Relaxed structures from a DFT study of Ru substituting for Al at the coincidence interface of RuAl(110) with Ti-terminated TiN(111)

They can include metastable forms and reference structures, such as a clean host or a free molecule. Learned potentials proposed many of the starting structures, and made any amorphous part.

A slab (Al77N63Ru79Ti84, net moment 18.5 μB), relaxed in r2SCAN with the first 68 atoms held:
303
Lattice="-2.9827 8.4365 0 -17.8964 -4.2182 0 0 0 33.09" pbc="T T F"
N -14.542 -3.151 12.512
N -12.57 -0.913 12.497
N -15.535 -0.338 12.491
N -18.515 0.248 12.505
N -10.617 1.309 12.548
N -13.598 1.882 12.526
N -16.556 2.457 12.535
N -11.647 4.104 12.512
N -14.607 4.693 12.485
N -3.623 5.074 12.537
N -17.485 -2.55 12.551
N -9.612 -1.518 12.564
N -4.587 0.071 12.612
N -7.617 0.705 12.587
N -2.596 2.283 12.603
N -5.631 2.909 12.602
N -19.497 3.048 12.554
N -8.658 3.514 12.564
N -6.622 5.694 12.595
N -9.627 6.313 12.62
N -4.571 7.875 12.579
Ti -11.995 2.434 13.645
Ti -12.896 -2.577 13.671
Ti -15.791 -1.997 13.681
Ti -18.78 -1.41 13.663
Ti -7.98 -0.923 13.706
Ti -10.929 -0.317 13.71
Ti -13.887 0.222 13.735
Ti -16.855 0.752 13.744
Ti -19.837 1.321 13.712
Ti -8.972 1.828 13.741
Ti -14.958 3.036 13.662
Ti -3.946 3.429 13.73
Ti -17.883 3.623 13.701
Ti -20.792 4.231 13.72
Ti -12.997 5.222 13.688
Ti -4.922 6.165 13.694
Ti -7.95 6.827 13.738
Ti -2.849 0.608 13.771
Ti -5.904 1.201 13.764
Ti -7.011 4.033 13.758
Ti -10.038 4.619 13.76
Ru -15.47 -3.628 15.797
Ru -12.335 0.42 15.821
Ru -9.36 0.365 15.821
Ru -15.378 0.53 15.838
Ru -18.414 0.641 15.845
Ru -15.34 4.634 15.788
Ru -6.486 0.363 15.936
Ru -0.652 0.641 15.897
Ru -12.19 4.625 15.875
Ru -6.302 4.822 15.922
Ru -3.452 4.836 15.864
Al -13.932 -1.593 16.047
Ru -3.638 0.549 16
Ru -9.165 4.659 15.965
Al -10.859 -1.746 16.077
Al -17.003 -1.483 16.068
Al -13.752 2.548 16.07
Al -10.732 2.527 16.069
Al -7.798 2.546 16.138
Al -16.845 2.63 16.089
Al -2.088 2.718 16.123
Al -19.919 2.755 16.115
Al -7.808 -1.767 16.24
Al -4.996 2.647 16.172
Al -4.99 6.977 16.248
Al -7.888 6.814 16.363
Ti -17.89 -4.203 6.531
Ti -12.9 -2.586 6.501
Ti -15.892 -1.993 6.508
Ti -18.882 -1.392 6.531
Ti -7.923 -0.965 6.541
Ti -10.908 -0.364 6.516
Ti -13.898 0.226 6.502
Ti -16.889 0.819 6.509
Ti -19.877 1.419 6.529
Ti -8.919 1.845 6.539
Ti -11.901 2.445 6.516
Ti -14.89 3.04 6.505
Ti -17.882 3.633 6.511
Ti -9.914 4.658 6.541
Ti -12.895 5.257 6.517
Ti -2.974 0.623 6.551
Ti -5.944 1.236 6.555
Ti -3.969 3.437 6.552
Ti -6.941 4.049 6.556
Ti -4.961 6.247 6.55
Ti -7.932 6.863 6.556
N -16.224 -3.674 7.629
N -11.242 -2.048 7.624
N -14.23 -1.455 7.617
N -17.218 -0.861 7.63
N -9.254 0.165 7.649
N -12.239 0.762 7.623
N -15.228 1.354 7.616
N -18.214 1.952 7.63
N -10.25 2.979 7.647
N -13.235 3.575 7.622
N -16.222 4.166 7.616
N -11.243 5.792 7.648
N -6.275 -0.438 7.675
N -1.311 1.149 7.657
N -4.291 1.76 7.677
N -7.271 2.373 7.673
N -2.307 3.96 7.654
N -5.289 4.572 7.675
N -8.266 5.185 7.673
N -3.3 6.775 7.656
N -6.281 7.387 7.677
Ti -14.565 -3.139 8.823
Ti -17.542 -2.546 8.846
Ti -9.59 -1.515 8.846
Ti -12.573 -0.921 8.824
Ti -15.559 -0.326 8.828
Ti -18.543 0.272 8.846
Ti -10.586 1.294 8.848
Ti -13.571 1.888 8.825
Ti -16.552 2.481 8.828
Ti -19.532 3.083 8.848
Ti -14.569 4.705 8.827
Ti -4.623 0.086 8.899
Ti -7.605 0.695 8.877
Ti -2.628 2.278 8.875
Ti -5.613 2.891 8.89
Ti -8.599 3.507 8.881
Ti -11.586 4.111 8.851
Ti -3.628 5.094 8.871
Ti -6.613 5.707 8.886
Ti -9.594 6.317 8.874
Ti -4.621 7.908 8.875
N -12.906 -2.599 10.072
N -15.878 -2.01 10.081
N -18.864 -1.41 10.103
N -7.937 -0.978 10.125
N -10.921 -0.377 10.089
N -13.901 0.212 10.072
N -2.961 0.61 10.137
N -16.877 0.803 10.078
N -5.95 1.226 10.148
N -19.859 1.403 10.101
N -8.936 1.835 10.119
N -11.922 2.432 10.083
N -14.906 3.019 10.069
N -3.962 3.416 10.127
N -17.876 3.614 10.081
N -6.954 4.036 10.138
N -20.851 4.217 10.106
N -9.935 4.65 10.119
N -12.913 5.249 10.086
N -4.95 6.236 10.129
N -7.938 6.85 10.146
Ti -16.206 -3.686 11.35
Ti -11.242 -2.051 11.326
Ti -14.215 -1.462 11.312
Ti -17.205 -0.879 11.325
Ti -12.26 0.762 11.333
Ti -15.223 1.345 11.342
Ti -10.279 2.971 11.347
Ti -13.266 3.564 11.31
Ti -16.227 4.158 11.315
Ti -6.28 -0.448 11.389
Ti -9.279 0.17 11.362
Ti -1.287 1.131 11.378
Ti -4.27 1.754 11.418
Ti -18.197 1.917 11.35
Ti -7.277 2.36 11.392
Ti -2.309 3.938 11.36
Ti -5.303 4.562 11.386
Ti -8.296 5.195 11.407
Ti -11.267 5.785 11.373
Ti -3.272 6.752 11.365
Ti -6.266 7.378 11.399
Al -16.867 4.733 18.047
Al -16.899 -3.65 18.085
Ru -15.394 -1.577 18.088
Ru -12.377 -1.638 18.083
Ru -18.389 -1.537 18.133
Al -10.866 0.448 18.078
Al -16.878 0.545 18.073
Al -13.86 0.484 18.061
Ru -15.349 2.605 18.093
Ru -12.338 2.562 18.104
Ru -9.369 2.566 18.142
Ru -18.371 2.663 18.112
Al -13.843 4.675 18.067
Al -1.973 4.784 18.099
Ru -9.386 -1.672 18.155
Al -7.918 0.463 18.158
Al -4.971 0.511 18.222
Al -1.992 0.568 18.169
Ru -6.413 2.604 18.183
Ru -3.46 2.655 18.174
Al -10.842 4.657 18.158
Al -7.855 4.697 18.21
Al -4.912 4.752 18.167
Ru -3.454 6.901 18.182
Ru -9.396 6.78 18.28
Ru -6.41 6.862 18.279
Al -16.865 -1.58 20.227
Al -13.875 -1.603 20.206
Al -10.895 -1.628 20.243
Ru -18.356 0.533 20.218
Ru -15.367 0.51 20.199
Ru -12.38 0.491 20.209
Ru -9.408 0.482 20.25
Ru -0.455 0.541 20.242
Al -16.856 2.626 20.216
Al -13.874 2.6 20.205
Al -10.883 2.589 20.248
Ru -18.352 4.744 20.198
Ru -15.368 4.717 20.194
Ru -12.386 4.686 20.237
Al -7.934 -1.631 20.322
Ru -6.432 0.488 20.291
Ru -3.441 0.524 20.29
Al -19.837 2.644 20.262
Al -7.902 2.595 20.276
Al -4.93 2.62 20.299
Al -1.953 2.639 20.271
Ru -9.39 4.689 20.286
Ru -6.402 4.724 20.291
Ru -3.429 4.748 20.257
Al -4.91 6.853 20.331
Al -7.909 6.826 20.36
Al -16.852 -3.698 22.333
Ru -15.367 -1.597 22.332
Ru -12.397 -1.605 22.347
Al -16.856 0.514 22.32
Al -13.876 0.504 22.317
Al -10.902 0.495 22.348
Ru -15.36 2.614 22.335
Al -16.859 4.726 22.314
Al -13.883 4.718 22.329
Ru -18.345 -1.59 22.359
Ru -9.417 -1.618 22.398
Al -7.923 0.489 22.378
Al -4.93 0.504 22.39
Al -1.936 0.517 22.369
Ru -18.343 2.624 22.353
Ru -12.381 2.605 22.355
Ru -9.408 2.603 22.388
Ru -6.427 2.61 22.403
Ru -3.434 2.622 22.393
Al -10.899 4.711 22.366
Al -7.905 4.719 22.389
Al -4.916 4.73 22.383
Al -1.937 4.735 22.352
Ru -9.403 6.818 22.422
Ru -6.408 6.838 22.419
Ru -3.422 6.846 22.393
Al -16.85 -1.6 24.446
Al -13.903 -1.627 24.447
Ru -18.339 0.509 24.443
Ru -15.362 0.505 24.424
Al -16.857 2.614 24.446
Ru -18.352 4.719 24.434
Ru -15.372 4.72 24.426
Al -10.932 -1.595 24.465
Al -7.898 -1.622 24.495
Ru -12.402 0.496 24.456
Ru -9.411 0.487 24.48
Ru -6.424 0.503 24.477
Ru -3.424 0.52 24.479
Ru -0.442 0.514 24.456
Al -19.831 2.614 24.474
Al -13.889 2.616 24.452
Ru -10.901 2.61 24.541
Al -7.905 2.607 24.503
Al -4.921 2.617 24.497
Al -1.932 2.624 24.474
Ru -12.395 4.727 24.467
Ru -9.397 4.723 24.492
Ru -6.418 4.723 24.48
Ru -3.427 4.727 24.47
Al -4.916 6.837 24.5
Al -7.885 6.855 24.514
Al -16.849 -3.718 26.539
Ru -12.407 -1.58 26.544
Ru -9.42 -1.605 26.543
Al -16.851 0.512 26.524
Al -13.918 0.501 26.538
Ru -15.382 2.622 26.542
Al -16.86 4.735 26.524
Al -13.917 4.742 26.535
Al -1.926 4.725 26.547
Ru -18.331 -1.6 26.557
Ru -15.381 -1.606 26.552
Al -10.909 0.53 26.58
Al -7.895 0.489 26.562
Al -4.923 0.494 26.564
Al -1.923 0.505 26.556
Ru -18.339 2.619 26.558
Ru -12.45 2.615 26.589
Ru -9.365 2.612 26.609
Ru -6.404 2.607 26.588
Ru -3.417 2.612 26.58
Al -10.911 4.699 26.588
Al -7.88 4.728 26.576
Al -4.914 4.719 26.56
Ru -9.403 6.807 26.582
Ru -6.396 6.836 26.599
Ru -3.421 6.832 26.578

A slab (Al77N63Ru79Ti84, net moment 16.3 μB), relaxed in r2SCAN with the first 68 atoms held:
303
Lattice="-2.9827 8.4365 0 -17.8964 -4.2182 0 0 0 33.09" pbc="T T F"
N -14.542 -3.151 12.512
N -12.57 -0.913 12.497
N -15.535 -0.338 12.491
N -18.515 0.248 12.505
N -10.617 1.309 12.548
N -13.598 1.882 12.526
N -16.556 2.457 12.535
N -11.647 4.104 12.512
N -14.607 4.693 12.485
N -3.623 5.074 12.537
N -17.485 -2.55 12.551
N -9.612 -1.518 12.564
N -4.587 0.071 12.612
N -7.617 0.705 12.587
N -2.596 2.283 12.603
N -5.631 2.909 12.602
N -19.497 3.048 12.554
N -8.658 3.514 12.564
N -6.622 5.694 12.595
N -9.627 6.313 12.62
N -4.571 7.875 12.579
Ti -11.995 2.434 13.645
Ti -12.896 -2.577 13.671
Ti -15.791 -1.997 13.681
Ti -18.78 -1.41 13.663
Ti -7.98 -0.923 13.706
Ti -10.929 -0.317 13.71
Ti -13.887 0.222 13.735
Ti -16.855 0.752 13.744
Ti -19.837 1.321 13.712
Ti -8.972 1.828 13.741
Ti -14.958 3.036 13.662
Ti -3.946 3.429 13.73
Ti -17.883 3.623 13.701
Ti -20.792 4.231 13.72
Ti -12.997 5.222 13.688
Ti -4.922 6.165 13.694
Ti -7.95 6.827 13.738
Ti -2.849 0.608 13.771
Ti -5.904 1.201 13.764
Ti -7.011 4.033 13.758
Ti -10.038 4.619 13.76
Ru -15.47 -3.628 15.797
Ru -12.335 0.42 15.821
Ru -9.36 0.365 15.821
Ru -15.378 0.53 15.838
Ru -18.414 0.641 15.845
Ru -15.34 4.634 15.788
Ru -6.486 0.363 15.936
Ru -0.652 0.641 15.897
Ru -12.19 4.625 15.875
Ru -6.302 4.822 15.922
Ru -3.452 4.836 15.864
Al -13.932 -1.593 16.047
Ru -3.638 0.549 16
Ru -9.165 4.659 15.965
Al -10.859 -1.746 16.077
Al -17.003 -1.483 16.068
Al -13.752 2.548 16.07
Al -10.732 2.527 16.069
Al -7.798 2.546 16.138
Al -16.845 2.63 16.089
Al -2.088 2.718 16.123
Al -19.919 2.755 16.115
Al -7.808 -1.767 16.24
Al -4.996 2.647 16.172
Al -4.99 6.977 16.248
Al -7.888 6.814 16.363
Ru -17.568 -2.467 4.749
Ti -17.872 -4.104 6.493
Ti -12.916 -2.588 6.501
Ti -15.986 -2.016 6.474
Ti -18.809 -1.448 6.503
Ti -7.924 -0.966 6.539
Ti -10.903 -0.364 6.511
Ti -13.912 0.213 6.503
Ti -2.966 0.623 6.542
Ti -16.893 0.802 6.492
Ti -19.873 1.42 6.529
Ti -8.921 1.845 6.538
Ti -11.895 2.447 6.513
Ti -14.902 3.034 6.506
Ti -3.955 3.425 6.55
Ti -17.886 3.628 6.507
Ti -9.914 4.657 6.541
Ti -12.892 5.257 6.514
Ti -4.953 6.264 6.547
Ti -5.938 1.231 6.554
Ti -6.947 4.047 6.55
Ti -7.931 6.869 6.554
N -11.245 -2.05 7.615
N -14.214 -1.452 7.615
N -9.252 0.165 7.648
N -12.242 0.76 7.614
N -15.234 1.35 7.61
N -18.212 1.949 7.62
N -10.249 2.979 7.648
N -13.239 3.572 7.614
N -2.32 3.975 7.647
N -16.228 4.163 7.613
N -11.243 5.791 7.648
N -3.299 6.76 7.64
N -16.221 -3.676 7.658
N -17.217 -0.857 7.674
N -6.274 -0.438 7.674
N -1.312 1.15 7.688
N -4.287 1.757 7.673
N -7.269 2.371 7.668
N -5.286 4.573 7.658
N -8.266 5.187 7.669
N -6.28 7.391 7.672
Ti -14.556 -3.131 8.822
Ti -9.589 -1.517 8.844
Ti -12.559 -0.918 8.824
Ti -15.541 -0.325 8.829
Ti -18.561 0.284 8.845
Ti -10.586 1.295 8.846
Ti -13.572 1.885 8.819
Ti -16.557 2.477 8.826
Ti -19.54 3.069 8.842
Ti -11.589 4.11 8.85
Ti -14.572 4.705 8.822
Ti -17.541 -2.55 8.9
Ti -4.62 0.088 8.897
Ti -7.604 0.696 8.877
Ti -2.634 2.289 8.874
Ti -5.612 2.893 8.883
Ti -8.598 3.507 8.88
Ti -3.641 5.091 8.87
Ti -6.611 5.708 8.878
Ti -9.594 6.316 8.873
Ti -4.618 7.897 8.872
N -12.902 -2.599 10.07
N -15.871 -2.008 10.089
N -18.869 -1.405 10.11
N -7.937 -0.978 10.123
N -10.918 -0.377 10.09
N -13.898 0.214 10.071
N -2.958 0.611 10.134
N -16.878 0.801 10.076
N -5.949 1.226 10.146
N -19.863 1.403 10.1
N -8.935 1.836 10.117
N -11.922 2.431 10.081
N -14.907 3.018 10.067
N -3.965 3.416 10.127
N -17.878 3.614 10.078
N -6.954 4.037 10.134
N -20.852 4.21 10.113
N -9.935 4.65 10.118
N -12.914 5.249 10.085
N -4.953 6.236 10.128
N -7.937 6.85 10.144
Ti -16.204 -3.689 11.349
Ti -11.243 -2.052 11.325
Ti -14.218 -1.463 11.309
Ti -17.205 -0.876 11.324
Ti -12.261 0.762 11.332
Ti -15.223 1.347 11.343
Ti -10.279 2.971 11.346
Ti -13.266 3.564 11.309
Ti -16.226 4.157 11.315
Ti -6.281 -0.449 11.389
Ti -9.28 0.169 11.36
Ti -1.291 1.131 11.38
Ti -4.271 1.754 11.416
Ti -18.195 1.919 11.352
Ti -7.277 2.36 11.392
Ti -2.307 3.936 11.357
Ti -5.305 4.562 11.385
Ti -8.295 5.195 11.406
Ti -11.267 5.785 11.373
Ti -3.271 6.754 11.36
Ti -6.267 7.378 11.398
Al -16.899 -3.651 18.091
Ru -15.395 -1.578 18.084
Ru -12.376 -1.64 18.078
Ru -18.39 -1.536 18.13
Al -10.867 0.449 18.076
Al -16.878 0.545 18.082
Al -13.862 0.483 18.065
Ru -15.346 2.602 18.092
Ru -12.336 2.561 18.105
Ru -9.368 2.567 18.146
Ru -18.371 2.662 18.107
Al -16.866 4.732 18.051
Al -13.844 4.673 18.063
Al -1.971 4.784 18.105
Ru -9.386 -1.673 18.153
Al -7.918 0.464 18.155
Al -4.971 0.512 18.222
Al -1.992 0.568 18.171
Ru -6.416 2.605 18.187
Ru -3.462 2.656 18.172
Al -10.84 4.656 18.151
Al -7.854 4.699 18.21
Al -4.911 4.752 18.174
Ru -3.457 6.9 18.18
Ru -9.395 6.783 18.279
Ru -6.411 6.862 18.281
Al -16.864 -1.579 20.225
Al -13.87 -1.609 20.192
Al -10.898 -1.629 20.237
Ru -18.359 0.532 20.231
Ru -15.362 0.51 20.21
Ru -12.379 0.485 20.211
Ru -9.41 0.478 20.245
Ru -0.46 0.546 20.244
Al -19.846 2.647 20.249
Al -16.857 2.623 20.21
Al -13.857 2.598 20.206
Ru -18.352 4.744 20.199
Ru -15.361 4.709 20.191
Ru -12.38 4.693 20.229
Al -7.93 -1.627 20.32
Ru -6.434 0.494 20.291
Ru -3.445 0.525 20.294
Al -10.88 2.589 20.251
Al -7.911 2.598 20.293
Al -4.931 2.624 20.299
Al -1.96 2.641 20.262
Ru -9.393 4.698 20.283
Ru -6.404 4.726 20.296
Ru -3.427 4.749 20.268
Al -4.911 6.856 20.334
Al -7.908 6.83 20.364
Al -16.854 -3.693 22.325
Ru -18.365 -1.574 22.346
Ru -15.343 -1.586 22.316
Ru -12.387 -1.611 22.338
Al -16.854 0.513 22.344
Al -10.903 0.493 22.349
Ru -18.363 2.613 22.331
Ru -15.346 2.599 22.316
Ru -12.381 2.603 22.345
Al -16.853 4.72 22.303
Al -13.879 4.712 22.328
Ru -9.415 -1.618 22.386
Al -13.883 0.502 22.355
Al -7.924 0.495 22.378
Al -4.932 0.507 22.394
Al -1.938 0.52 22.375
Ru -9.405 2.606 22.39
Ru -6.42 2.615 22.411
Ru -3.439 2.624 22.39
Al -10.901 4.711 22.363
Al -7.909 4.722 22.39
Al -4.912 4.735 22.392
Al -1.927 4.736 22.398
Ru -9.411 6.826 22.425
Ru -6.413 6.841 22.43
Ru -3.422 6.849 22.392
Al -16.836 -1.641 24.302
Al -16.862 2.659 24.299
Al -13.855 -1.604 24.431
Ru -12.402 0.505 24.448
Al -13.853 2.621 24.428
Ru -18.343 4.728 24.433
Ru -15.372 4.712 24.436
Al -10.916 -1.604 24.468
Al -7.927 -1.604 24.509
Ru -9.416 0.502 24.458
Ru -6.426 0.504 24.482
Ru -3.43 0.503 24.485
Ru -0.439 0.525 24.468
Al -19.848 2.619 24.464
Al -10.908 2.612 24.48
Al -7.917 2.613 24.508
Al -4.919 2.614 24.511
Al -1.964 2.61 24.463
Ru -12.396 4.724 24.455
Ru -9.408 4.718 24.474
Ru -6.412 4.723 24.48
Ru -3.417 4.725 24.484
Al -7.91 6.829 24.525
Al -4.904 6.835 24.508
Ru -18.288 0.496 24.632
Ru -15.413 0.518 24.611
Ru -18.186 -1.495 26.435
Ru -15.507 -1.494 26.433
Ru -18.189 2.511 26.443
Ru -15.511 2.513 26.421
Al -16.796 -3.807 26.508
Al -10.896 0.518 26.533
Al -13.937 4.671 26.527
Al -16.9 4.819 26.495
Ru -12.387 -1.603 26.564
Ru -9.452 -1.631 26.574
Al -13.792 0.509 26.611
Al -7.946 0.49 26.554
Al -4.931 0.496 26.569
Al -1.882 0.557 26.552
Ru -12.403 2.625 26.566
Ru -9.413 2.629 26.582
Ru -6.425 2.601 26.594
Ru -3.42 2.604 26.595
Al -10.908 4.734 26.554
Al -7.896 4.741 26.559
Al -4.932 4.713 26.558
Al -2.018 4.722 26.634
Ru -9.413 6.832 26.596
Ru -3.426 6.835 26.596
Ru -6.382 6.86 26.596
